Relaxed structures: Fm-3m Rh(100) on Fm-3m CaO(100)

8 cells of Rh(100) on 5 of CaO(100), with [010] along [01-3]; the film is strained by −0.1% and −0.1% in the plane and +0.2% along its normal. The learned potential PET-MAD placed the film on the substrate, for up to three pairs of terminations. DFT then relaxed up to 6 Å on each side of the interface, with the rest of the substrate held and the rest of the film rigid, and the same atoms of each slab alone.

The strained slab of Fm-3m Rh(100) alone (Rh56), relaxed in r2SCAN+rVV10:
56
Lattice="3.3892 6.7783 0 -6.7783 3.3892 0 0 0 25.6" pbc="T T F"
Rh -0.849 1.71 7.185
Rh -4.238 3.405 7.185
Rh -1.696 4.252 7.185
Rh 0.846 5.099 7.185
Rh -5.085 5.947 7.185
Rh -2.543 6.794 7.185
Rh -0.001 7.641 7.185
Rh -3.391 9.336 7.185
Rh -2.544 2.557 9.01
Rh -0.002 3.405 9.01
Rh -5.933 4.252 9.01
Rh -3.391 5.099 9.01
Rh -0.849 5.947 9.01
Rh 1.693 6.794 9.01
Rh -4.238 7.641 9.01
Rh -1.696 8.488 9.01
Rh -0.849 1.71 10.91
Rh -4.238 3.405 10.91
Rh -1.696 4.252 10.91
Rh 0.845 5.099 10.91
Rh -5.086 5.947 10.91
Rh -2.544 6.794 10.91
Rh -0.002 7.641 10.91
Rh -3.391 9.336 10.91
Rh -2.544 2.558 12.8
Rh -0.002 3.405 12.8
Rh -5.934 4.252 12.8
Rh -3.392 5.099 12.8
Rh -0.85 5.947 12.8
Rh 1.692 6.794 12.8
Rh -4.239 7.641 12.8
Rh -1.697 8.489 12.8
Rh -0.849 1.71 14.696
Rh -4.239 3.405 14.696
Rh -1.697 4.252 14.696
Rh 0.845 5.1 14.696
Rh -5.086 5.947 14.696
Rh -2.544 6.794 14.696
Rh -0.002 7.642 14.696
Rh -3.391 9.336 14.696
Rh -2.543 2.556 16.591
Rh -0.001 3.404 16.591
Rh -5.932 4.251 16.591
Rh -3.39 5.098 16.591
Rh -0.848 5.946 16.591
Rh 1.694 6.793 16.591
Rh -4.238 7.64 16.591
Rh -1.696 8.488 16.591
Rh -0.845 1.709 18.403
Rh -4.234 3.404 18.403
Rh -1.692 4.251 18.403
Rh 0.85 5.098 18.403
Rh -5.081 5.946 18.403
Rh -2.539 6.793 18.403
Rh 0.003 7.64 18.403
Rh -3.387 9.335 18.403
